Relaxed structures from a DFT study of C at the coincidence interface of Ru(0001) with N-terminated TiN(111)

They can include metastable forms and reference structures, such as a clean host or a free molecule. Learned potentials proposed many of the starting structures, and made any amorphous part.

A periodic cell (CN52Ru96Ti39), relaxed in r2SCAN with the first 42 atoms held:
188
Lattice="10.8172 0 0 -5.4086 9.368 0 0 0 21.232" pbc="T T T"
Ti 9.142 0.447 17.533
Ti 2.053 4.12 17.533
Ti -0.006 6.266 17.526
Ti 2.904 6.96 17.526
Ti -2.039 8.423 17.533
Ti 0.849 9.133 17.526
Ti 4.146 1.973 17.613
Ti 7.047 2.635 17.568
Ti -0.863 3.334 17.613
Ti 4.995 4.84 17.568
Ti -2.886 5.515 17.568
Ti 5.872 7.684 17.613
Ti 1.249 1.207 17.658
N 6.658 4.33 18.434
N 5.812 1.442 18.498
N 8.687 2.13 18.496
N 3.737 3.673 18.496
N -1.236 5.042 18.498
N 4.58 6.506 18.498
N -3.269 7.188 18.496
N 1.652 5.78 18.646
N -0.401 7.94 18.646
N 2.496 8.638 18.646
N 2.963 0.699 18.653
N 0.832 2.946 18.653
N 5.36 9.345 18.653
Ru 1.287 4.35 20.306
Ru -1.457 8.971 20.306
Ru 3.917 9.037 20.306
Ru 2.669 1.918 20.371
Ru 5.381 1.933 20.412
Ru 8.085 2.048 20.424
Ru -0.076 2.082 20.371
Ru 3.967 4.235 20.424
Ru 6.658 4.33 20.426
Ru -1.445 4.423 20.412
Ru 2.571 6.641 20.393
Ru 5.22 6.634 20.412
Ru -2.897 6.708 20.424
Ru -0.116 6.714 20.393
Ru -4.254 8.991 20.371
Ru 1.291 9.004 20.393
Ru -0.104 0.443 1.207
Ru 2.596 0.424 1.205
Ru 5.296 0.421 1.22
Ru 8.015 0.436 1.209
Ru -1.438 2.782 1.24
Ru 1.26 2.773 1.208
Ru 3.952 2.757 1.236
Ru 6.665 2.78 1.249
Ru -0.086 5.113 1.22
Ru 2.602 5.113 1.211
Ru 5.309 5.111 1.247
Ru -4.172 7.469 1.237
Ru -1.458 7.462 1.21
Ru 1.25 7.459 1.208
Ru 3.95 7.475 1.22
Ru -2.812 5.116 1.25
Ru 5.316 1.993 3.35
Ru 1.263 4.343 3.342
Ru 3.957 4.337 3.349
Ru -2.808 6.684 3.347
Ru -0.1 6.686 3.343
Ru 2.606 6.682 3.339
Ru -1.452 9.018 3.336
Ru 1.255 9.026 3.341
Ru 3.955 9.03 3.34
Ru -0.093 2.003 3.352
Ru 2.608 1.995 3.35
Ru 8.017 2.007 3.356
Ru 6.664 4.341 3.367
Ru -1.45 4.352 3.36
Ru 5.299 6.684 3.355
Ru -4.163 9.025 3.35
Ru -0.091 0.44 5.489
Ru 5.306 0.448 5.505
Ru 8.014 0.437 5.479
Ru 2.61 0.452 5.483
Ru -1.442 2.784 5.494
Ru 1.252 2.787 5.486
Ru 3.953 2.794 5.489
Ru 6.651 2.791 5.497
Ru -2.796 5.135 5.494
Ru -0.086 5.137 5.48
Ru 2.607 5.132 5.513
Ru 5.305 5.145 5.465
Ru -4.151 7.476 5.491
Ru -1.443 7.477 5.499
Ru 1.251 7.476 5.51
Ru 3.967 7.478 5.519
Ru -0.08 2.003 7.599
Ru 2.607 2.018 7.596
Ru 5.3 2.016 7.636
Ru 8.009 1.971 7.603
Ru -1.397 4.387 7.638
Ru 1.25 4.355 7.621
Ru 3.996 4.374 7.627
Ru 6.622 4.385 7.645
Ru -2.798 6.693 7.623
Ru -0.088 6.677 7.648
Ru 2.61 6.712 7.632
Ru -4.144 9.042 7.596
Ru -1.452 9.037 7.604
Ru 1.259 9.049 7.64
Ru 3.955 9.056 7.615
Ru 5.33 6.679 7.657
C 7.973 3.643 8.911
Ru -0.06 0.393 9.652
Ru 8.006 0.355 9.71
Ru 2.638 0.497 9.655
Ru 5.293 0.489 9.676
Ru 1.211 2.785 9.654
Ru 3.887 2.89 9.668
Ru 2.577 5.177 9.665
Ru -4.05 7.512 9.671
Ru -1.376 7.521 9.677
Ru 1.262 7.491 9.698
Ru 3.989 7.481 9.693
Ru -1.415 2.659 9.826
Ru -0.022 5.151 9.775
Ru 5.268 5.244 9.838
Ru 6.486 2.733 9.924
Ru -2.719 5.235 10.038
N 6.614 4.338 11.403
N 5.847 1.41 11.491
N -1.232 5.05 11.491
N 1.623 5.757 11.451
N 4.54 6.473 11.476
N -0.407 7.92 11.495
N 2.482 8.615 11.468
N 10.781 0.011 11.63
N 2.911 0.674 11.632
N 8.771 2.13 11.629
N 0.84 2.893 11.626
N 3.729 3.55 11.594
N -3.361 7.207 11.565
Ti 2.495 2.363 12.502
Ti 5.408 3.074 12.528
Ti 3.288 5.246 12.524
Ti 6.185 5.996 12.535
Ti -1.681 6.753 12.53
Ti -3.783 8.874 12.503
Ti 4.588 0.209 12.551
Ti 7.527 0.926 12.567
Ti -0.388 1.688 12.562
Ti 8.337 3.84 12.562
Ti 0.42 4.579 12.586
Ti 1.24 7.441 12.575
Ti 4.132 8.145 12.552
N 7.064 2.642 13.828
N 4.986 4.799 13.822
N -2.921 5.517 13.824
N -0.013 6.243 13.831
N 2.907 6.951 13.824
N 0.828 9.125 13.832
N 9.152 0.458 13.869
N 1.249 1.19 13.901
N 4.159 1.923 13.858
N -0.845 3.359 13.864
N 2.064 4.079 13.856
N 5.822 7.672 13.851
N -2.078 8.409 13.858
Ti 5.822 1.419 15.044
Ti 3.736 3.611 15.039
Ti 6.651 4.322 15.023
Ti -1.236 5.049 15.047
Ti 1.666 5.787 15.044
Ti 4.551 6.497 15.043
Ti -3.323 7.197 15.041
Ti -0.397 7.903 15.042
Ti 2.469 8.631 15.045
Ti 2.913 0.721 15.075
Ti 8.728 2.153 15.055
Ti 0.819 2.883 15.083
Ti 5.4 9.35 15.079
N 7.491 0.953 16.246
N 5.399 3.118 16.218
N 8.321 3.842 16.22
N 3.317 5.283 16.243
N 6.236 6.01 16.216
N -1.666 6.734 16.243
N 4.577 0.239 16.256
N -0.404 1.679 16.292
N 2.486 2.391 16.288
N 0.415 4.568 16.259
N 1.246 7.446 16.268
N 4.157 8.163 16.261
N -3.75 8.898 16.287

A periodic cell (CN52Ru95Ti39), relaxed in r2SCAN with the first 42 atoms held:
187
Lattice="10.8172 0 0 -5.4086 9.368 0 0 0 21.232" pbc="T T T"
Ti 9.142 0.447 17.533
Ti 2.053 4.12 17.533
Ti -0.006 6.266 17.526
Ti 2.904 6.96 17.526
Ti -2.039 8.423 17.533
Ti 0.849 9.133 17.526
Ti 4.146 1.973 17.613
Ti 7.047 2.635 17.568
Ti -0.863 3.334 17.613
Ti 4.995 4.84 17.568
Ti -2.886 5.515 17.568
Ti 5.872 7.684 17.613
Ti 1.249 1.207 17.658
N 6.658 4.33 18.434
N 5.812 1.442 18.498
N 8.687 2.13 18.496
N 3.737 3.673 18.496
N -1.236 5.042 18.498
N 4.58 6.506 18.498
N -3.269 7.188 18.496
N 1.652 5.78 18.646
N -0.401 7.94 18.646
N 2.496 8.638 18.646
N 2.963 0.699 18.653
N 0.832 2.946 18.653
N 5.36 9.345 18.653
Ru 1.287 4.35 20.306
Ru -1.457 8.971 20.306
Ru 3.917 9.037 20.306
Ru 2.669 1.918 20.371
Ru 5.381 1.933 20.412
Ru 8.085 2.048 20.424
Ru -0.076 2.082 20.371
Ru 3.967 4.235 20.424
Ru 6.658 4.33 20.426
Ru -1.445 4.423 20.412
Ru 2.571 6.641 20.393
Ru 5.22 6.634 20.412
Ru -2.897 6.708 20.424
Ru -0.116 6.714 20.393
Ru -4.254 8.991 20.371
Ru 1.291 9.004 20.393
Ru -0.096 0.434 1.208
Ru 2.607 0.414 1.209
Ru 5.31 0.412 1.227
Ru 8.024 0.426 1.218
Ru 3.965 2.748 1.237
Ru -1.427 2.773 1.237
Ru 1.271 2.762 1.211
Ru -2.803 5.11 1.248
Ru -0.074 5.104 1.224
Ru 2.615 5.102 1.214
Ru 5.318 5.1 1.25
Ru -1.447 7.449 1.214
Ru 1.26 7.449 1.21
Ru -4.162 7.459 1.239
Ru 3.959 7.462 1.223
Ru 6.675 2.769 1.255
Ru 1.283 4.32 3.346
Ru -0.078 6.66 3.35
Ru -1.432 8.995 3.338
Ru 3.979 9.007 3.336
Ru -0.065 1.981 3.361
Ru 2.629 1.972 3.359
Ru 5.343 1.972 3.367
Ru 8.04 1.984 3.365
Ru -1.428 4.335 3.363
Ru 3.986 4.316 3.364
Ru 6.686 4.321 3.365
Ru -2.782 6.66 3.355
Ru 2.631 6.656 3.352
Ru 5.323 6.654 3.355
Ru -4.139 9.006 3.353
Ru 1.279 9.006 3.358
Ru -0.056 0.404 5.491
Ru 2.646 0.415 5.491
Ru 5.346 0.407 5.516
Ru 8.059 0.4 5.504
Ru 1.29 2.747 5.506
Ru -1.395 2.761 5.462
Ru 3.985 2.76 5.471
Ru 6.699 2.764 5.513
Ru -2.76 5.089 5.506
Ru -0.06 5.095 5.533
Ru 2.655 5.101 5.525
Ru 5.357 5.09 5.518
Ru -4.11 7.439 5.495
Ru -1.407 7.435 5.508
Ru 1.294 7.435 5.487
Ru 4.002 7.435 5.511
Ru -0.057 1.956 7.612
Ru 2.68 1.964 7.609
Ru 5.346 1.986 7.644
Ru 8.103 2.007 7.625
Ru 1.317 4.306 7.617
Ru -2.748 6.625 7.624
Ru 5.376 6.635 7.631
Ru -4.091 8.992 7.602
Ru -1.408 8.978 7.62
Ru 4.028 8.983 7.612
Ru -1.412 4.297 7.665
Ru 4.046 4.29 7.66
Ru 6.717 4.3 7.664
Ru -0.02 6.652 7.659
Ru 2.655 6.659 7.658
Ru 1.311 8.937 7.673
C 6.732 1.268 8.887
Ru 1.261 2.741 9.647
Ru -0.018 0.342 9.661
Ru 2.684 0.457 9.657
Ru -1.338 2.703 9.726
Ru -0.06 5.066 9.728
Ru 2.651 5.105 9.694
Ru -3.998 7.434 9.679
Ru -1.358 7.426 9.673
Ru 4.09 7.362 9.674
Ru 3.919 2.82 9.75
Ru -2.686 5.071 9.792
Ru 5.412 5.133 9.782
Ru 1.332 7.354 9.78
Ru 8.127 0.344 9.881
Ru 5.327 0.366 9.914
N 6.649 4.402 11.346
N 8.667 2.104 11.45
N 1.602 5.814 11.431
N -0.434 8.017 11.444
N -1.268 5.103 11.462
N 4.501 6.505 11.508
N 10.762 0.044 11.639
N 2.883 0.711 11.64
N 5.734 1.449 11.572
N 0.816 2.921 11.608
N 3.674 3.626 11.562
N -3.38 7.264 11.595
N 2.449 8.634 11.553
Ti 5.402 3.14 12.424
Ti 8.262 3.87 12.431
Ti -0.447 1.739 12.517
Ti 2.464 2.397 12.519
Ti 6.171 6.046 12.48
Ti -1.709 6.779 12.533
Ti 4.107 8.19 12.541
Ti -3.807 8.924 12.517
Ti 4.546 0.251 12.621
Ti 7.443 1.006 12.56
Ti 0.371 4.61 12.559
Ti 3.261 5.289 12.561
Ti 1.221 7.465 12.604
N 7.042 2.678 13.801
N -0.881 3.379 13.815
N 2.039 4.106 13.85
N 4.972 4.831 13.806
N -2.936 5.537 13.802
N -0.037 6.269 13.822
N 2.888 6.985 13.84
N 0.801 9.149 13.849
N 9.12 0.497 13.86
N 1.215 1.223 13.892
N 4.129 1.955 13.864
N 5.798 7.704 13.864
N -2.112 8.425 13.879
Ti 5.791 1.447 15.05
Ti 8.719 2.183 15.034
Ti 3.721 3.627 15.039
Ti 6.635 4.345 14.984
Ti -1.251 5.057 15.024
Ti 1.636 5.802 15.041
Ti 4.534 6.523 15.04
Ti -3.34 7.224 15.046
Ti 2.447 8.661 15.046
Ti 10.786 0.017 15.076
Ti 2.881 0.741 15.087
Ti 0.81 2.909 15.067
Ti -0.425 7.918 15.05
N 7.479 0.978 16.239
N 5.39 3.139 16.21
N 8.306 3.857 16.206
N 3.307 5.296 16.238
N 6.222 6.021 16.209
N -1.68 6.74 16.241
N 4.563 0.256 16.258
N -0.423 1.699 16.282
N 2.474 2.406 16.288
N 0.4 4.578 16.257
N 1.235 7.458 16.268
N 4.144 8.182 16.259
N -3.768 8.909 16.289

A periodic cell (CN52Ru96Ti39), relaxed in r2SCAN with the first 42 atoms held:
188
Lattice="10.8172 0 0 -5.4086 9.368 0 0 0 21.232" pbc="T T T"
Ti 9.142 0.447 17.533
Ti 2.053 4.12 17.533
Ti -0.006 6.266 17.526
Ti 2.904 6.96 17.526
Ti -2.039 8.423 17.533
Ti 0.849 9.133 17.526
Ti 4.146 1.973 17.613
Ti 7.047 2.635 17.568
Ti -0.863 3.334 17.613
Ti 4.995 4.84 17.568
Ti -2.886 5.515 17.568
Ti 5.872 7.684 17.613
Ti 1.249 1.207 17.658
N 6.658 4.33 18.434
N 5.812 1.442 18.498
N 8.687 2.13 18.496
N 3.737 3.673 18.496
N -1.236 5.042 18.498
N 4.58 6.506 18.498
N -3.269 7.188 18.496
N 1.652 5.78 18.646
N -0.401 7.94 18.646
N 2.496 8.638 18.646
N 2.963 0.699 18.653
N 0.832 2.946 18.653
N 5.36 9.345 18.653
Ru 1.287 4.35 20.306
Ru -1.457 8.971 20.306
Ru 3.917 9.037 20.306
Ru 2.669 1.918 20.371
Ru 5.381 1.933 20.412
Ru 8.085 2.048 20.424
Ru -0.076 2.082 20.371
Ru 3.967 4.235 20.424
Ru 6.658 4.33 20.426
Ru -1.445 4.423 20.412
Ru 2.571 6.641 20.393
Ru 5.22 6.634 20.412
Ru -2.897 6.708 20.424
Ru -0.116 6.714 20.393
Ru -4.254 8.991 20.371
Ru 1.291 9.004 20.393
Ru -0.108 0.441 1.212
Ru 2.589 0.425 1.206
Ru 5.291 0.422 1.221
Ru 8.011 0.437 1.208
Ru -1.442 2.783 1.236
Ru 1.256 2.774 1.206
Ru 3.946 2.758 1.238
Ru 6.657 2.78 1.248
Ru -2.817 5.119 1.244
Ru -0.091 5.114 1.218
Ru 2.598 5.112 1.209
Ru 5.303 5.111 1.247
Ru -4.178 7.472 1.239
Ru -1.463 7.462 1.208
Ru 1.245 7.459 1.205
Ru 3.947 7.476 1.225
Ru 1.251 4.344 3.335
Ru -1.462 4.355 3.35
Ru -2.815 6.683 3.347
Ru -0.113 6.687 3.335
Ru 2.595 6.684 3.336
Ru -1.463 9.02 3.338
Ru 1.243 9.028 3.344
Ru 3.941 9.033 3.345
Ru -0.105 2.008 3.352
Ru 2.598 1.997 3.358
Ru 5.307 1.997 3.357
Ru 8.002 2.01 3.35
Ru 3.948 4.337 3.357
Ru 6.656 4.339 3.355
Ru 5.289 6.681 3.361
Ru -4.174 9.026 3.364
Ru -0.114 0.454 5.488
Ru 2.597 0.456 5.471
Ru 5.288 0.45 5.516
Ru 7.983 0.454 5.477
Ru -1.469 2.79 5.481
Ru 1.232 2.797 5.485
Ru 3.93 2.798 5.5
Ru 6.638 2.803 5.505
Ru -2.818 5.125 5.492
Ru -0.115 5.129 5.505
Ru 2.587 5.135 5.496
Ru 5.297 5.122 5.465
Ru -4.156 7.474 5.484
Ru -1.462 7.475 5.501
Ru 1.234 7.476 5.495
Ru 3.936 7.48 5.51
Ru -0.118 2.037 7.587
Ru 2.571 2.01 7.607
Ru 5.288 2.034 7.636
Ru 7.972 2.023 7.624
Ru -1.483 4.351 7.635
Ru 1.244 4.357 7.604
Ru 3.963 4.393 7.637
Ru 5.291 6.613 7.615
Ru -2.788 6.656 7.62
Ru -0.11 6.696 7.625
Ru 2.571 6.707 7.628
Ru -1.491 9.042 7.61
Ru 1.234 9.048 7.641
Ru -4.12 9.08 7.596
Ru 3.864 9.097 7.607
Ru 6.629 4.376 7.686
C 5.258 8.194 8.836
Ru 2.646 0.52 9.685
Ru 5.275 0.517 9.682
Ru 7.913 0.473 9.733
Ru -1.515 2.705 9.673
Ru 1.182 2.81 9.654
Ru 3.865 2.895 9.676
Ru -0.151 5.105 9.688
Ru 2.523 5.188 9.685
Ru -1.384 7.507 9.673
Ru 1.203 7.493 9.683
Ru -0.083 0.511 9.785
Ru 6.564 2.78 9.774
Ru -2.744 5.088 9.786
Ru 5.255 5.197 9.845
Ru -3.973 7.444 9.756
Ru 3.817 7.487 9.946
N 6.648 4.326 11.315
N 2.547 8.579 11.419
N 5.867 1.402 11.481
N -1.232 5.071 11.48
N 1.672 5.756 11.505
N 4.553 6.451 11.526
N -0.38 7.913 11.475
N 2.924 0.684 11.648
N 8.781 2.135 11.57
N 0.865 2.884 11.638
N 3.745 3.545 11.599
N -3.347 7.241 11.627
N 10.795 0.023 11.693
Ti 4.612 0.211 12.543
Ti 2.516 2.368 12.528
Ti 5.437 3.057 12.498
Ti 8.356 3.849 12.469
Ti 0.435 4.58 12.537
Ti 3.319 5.228 12.544
Ti 6.224 5.998 12.522
Ti -1.659 6.748 12.528
Ti 7.544 0.928 12.552
Ti -0.395 1.717 12.567
Ti 1.254 7.425 12.572
Ti 4.169 8.156 12.642
Ti -3.759 8.902 12.554
N 7.078 2.639 13.803
N 5.008 4.793 13.824
N -2.91 5.507 13.811
N 0.003 6.236 13.828
N 2.918 6.95 13.847
N 0.849 9.119 13.823
N 9.159 0.466 13.875
N 1.261 1.203 13.918
N 4.182 1.919 13.853
N -0.841 3.365 13.852
N 2.076 4.077 13.867
N 5.836 7.67 13.872
N -2.061 8.407 13.865
Ti 5.832 1.413 15.036
Ti 8.732 2.15 15.045
Ti 3.758 3.607 15.047
Ti 6.666 4.313 15.005
Ti -1.23 5.046 15.033
Ti 1.678 5.788 15.044
Ti -3.317 7.2 15.049
Ti -0.389 7.908 15.037
Ti 2.932 0.723 15.083
Ti 0.835 2.886 15.086
Ti 4.569 6.492 15.058
Ti 2.479 8.636 15.053
Ti -5.401 9.361 15.099
N 7.497 0.955 16.245
N 5.413 3.116 16.215
N 8.33 3.84 16.213
N 3.326 5.279 16.246
N 6.249 6.003 16.216
N -1.657 6.732 16.24
N 4.586 0.239 16.259
N -0.4 1.684 16.294
N 2.495 2.393 16.29
N 0.418 4.569 16.256
N 1.251 7.446 16.267
N 4.164 8.163 16.266
N -3.741 8.899 16.293

A periodic cell (CN52Ru96Ti39), relaxed in r2SCAN with the first 42 atoms held:
188
Lattice="10.8172 0 0 -5.4086 9.368 0 0 0 21.232" pbc="T T T"
Ti 9.142 0.447 17.533
Ti 2.053 4.12 17.533
Ti -0.006 6.266 17.526
Ti 2.904 6.96 17.526
Ti -2.039 8.423 17.533
Ti 0.849 9.133 17.526
Ti 4.146 1.973 17.613
Ti 7.047 2.635 17.568
Ti -0.863 3.334 17.613
Ti 4.995 4.84 17.568
Ti -2.886 5.515 17.568
Ti 5.872 7.684 17.613
Ti 1.249 1.207 17.658
N 6.658 4.33 18.434
N 5.812 1.442 18.498
N 8.687 2.13 18.496
N 3.737 3.673 18.496
N -1.236 5.042 18.498
N 4.58 6.506 18.498
N -3.269 7.188 18.496
N 1.652 5.78 18.646
N -0.401 7.94 18.646
N 2.496 8.638 18.646
N 2.963 0.699 18.653
N 0.832 2.946 18.653
N 5.36 9.345 18.653
Ru 1.287 4.35 20.306
Ru -1.457 8.971 20.306
Ru 3.917 9.037 20.306
Ru 2.669 1.918 20.371
Ru 5.381 1.933 20.412
Ru 8.085 2.048 20.424
Ru -0.076 2.082 20.371
Ru 3.967 4.235 20.424
Ru 6.658 4.33 20.426
Ru -1.445 4.423 20.412
Ru 2.571 6.641 20.393
Ru 5.22 6.634 20.412
Ru -2.897 6.708 20.424
Ru -0.116 6.714 20.393
Ru -4.254 8.991 20.371
Ru 1.291 9.004 20.393
Ru -0.11 0.436 1.209
Ru 2.59 0.419 1.209
Ru 5.29 0.413 1.219
Ru 8.009 0.43 1.208
Ru -1.443 2.775 1.237
Ru 1.257 2.768 1.207
Ru 3.947 2.751 1.236
Ru 6.658 2.774 1.246
Ru -2.818 5.111 1.246
Ru -0.09 5.107 1.222
Ru 2.596 5.106 1.215
Ru 5.304 5.104 1.245
Ru -4.178 7.464 1.238
Ru -1.464 7.454 1.209
Ru 1.244 7.451 1.212
Ru 3.945 7.468 1.219
Ru 8.004 1.99 3.347
Ru 1.248 4.329 3.349
Ru 3.953 4.321 3.348
Ru -2.826 6.668 3.349
Ru -0.113 6.668 3.35
Ru 2.594 6.668 3.346
Ru -1.466 9.008 3.344
Ru 1.242 9.014 3.337
Ru 3.942 9.021 3.342
Ru -0.109 1.99 3.354
Ru 2.596 1.977 3.361
Ru 5.306 1.978 3.352
Ru -1.465 4.336 3.352
Ru 6.651 4.328 3.357
Ru 5.292 6.664 3.355
Ru -4.173 9.011 3.358
Ru -0.116 0.424 5.497
Ru 2.592 0.43 5.502
Ru 5.286 0.427 5.506
Ru 7.993 0.421 5.501
Ru -1.471 2.756 5.488
Ru 1.231 2.762 5.472
Ru 3.937 2.767 5.484
Ru 6.638 2.772 5.497
Ru -2.825 5.099 5.495
Ru -0.125 5.097 5.503
Ru 2.596 5.106 5.498
Ru 5.3 5.113 5.49
Ru -4.17 7.449 5.498
Ru -1.475 7.455 5.475
Ru 1.236 7.456 5.501
Ru 3.955 7.461 5.475
Ru -0.117 1.984 7.607
Ru 2.572 2.002 7.605
Ru 5.289 1.986 7.633
Ru 7.97 1.991 7.618
Ru -1.508 4.299 7.627
Ru 1.248 4.275 7.597
Ru 3.971 4.329 7.624
Ru -2.814 6.646 7.628
Ru -0.177 6.703 7.617
Ru 2.647 6.702 7.623
Ru -4.172 9.008 7.602
Ru -1.473 8.988 7.613
Ru 1.222 9.011 7.637
Ru 3.932 9.007 7.61
Ru 6.631 4.33 7.67
Ru 5.271 6.666 7.654
C 1.256 5.957 8.879
Ru -0.088 0.375 9.653
Ru 7.989 0.389 9.657
Ru 2.614 0.469 9.65
Ru 5.272 0.471 9.691
Ru -1.532 2.655 9.681
Ru 1.173 2.733 9.684
Ru 3.886 2.819 9.666
Ru -4.083 7.459 9.681
Ru -1.493 7.484 9.725
Ru 6.565 2.719 9.78
Ru -2.799 5.042 9.753
Ru -0.248 5.019 9.763
Ru 5.289 5.192 9.778
Ru 3.999 7.472 9.76
Ru 2.649 5.047 9.914
Ru 1.207 7.573 10.006
N 6.661 4.33 11.305
N 2.493 8.618 11.449
N 5.866 1.421 11.478
N 3.689 3.626 11.536
N -1.224 5.1 11.524
N 4.558 6.489 11.5
N -0.351 7.933 11.461
N 10.787 0.022 11.632
N 2.927 0.696 11.627
N 8.782 2.178 11.593
N 0.868 2.9 11.65
N 1.678 5.796 11.594
N -3.307 7.245 11.563
Ti 7.533 0.965 12.537
Ti -0.391 1.709 12.521
Ti 2.524 2.373 12.528
Ti 5.42 3.108 12.462
Ti 8.347 3.885 12.473
Ti 6.22 6.035 12.485
Ti -3.769 8.899 12.501
Ti 4.606 0.239 12.555
Ti 0.446 4.582 12.573
Ti 3.33 5.279 12.602
Ti -1.655 6.776 12.568
Ti 4.147 8.171 12.575
Ti 1.259 7.442 12.672
N 4.179 1.944 13.832
N 7.069 2.66 13.801
N 5.019 4.814 13.816
N -2.905 5.526 13.811
N 5.841 7.687 13.843
N 0.844 9.146 13.844
N 9.157 0.48 13.858
N 1.256 1.207 13.897
N -0.835 3.373 13.86
N 2.082 4.088 13.88
N 0.002 6.252 13.861
N 2.932 6.975 13.863
N -2.062 8.426 13.856
Ti 5.825 1.433 15.034
Ti 8.735 2.166 15.038
Ti 3.757 3.614 15.045
Ti 6.665 4.332 14.995
Ti -1.223 5.06 15.047
Ti -3.313 7.214 15.038
Ti 0.008 0.003 15.071
Ti 2.928 0.723 15.067
Ti 0.838 2.892 15.085
Ti 1.676 5.795 15.069
Ti 4.575 6.51 15.05
Ti -0.392 7.927 15.062
Ti 2.482 8.656 15.059
N 7.498 0.969 16.243
N 5.414 3.13 16.212
N 8.328 3.849 16.212
N 3.334 5.287 16.247
N 6.25 6.017 16.212
N -1.661 6.741 16.244
N 4.582 0.252 16.26
N -0.401 1.688 16.287
N 2.496 2.398 16.287
N 0.419 4.569 16.264
N 1.253 7.457 16.276
N 4.168 8.175 16.261
N -3.744 8.908 16.287
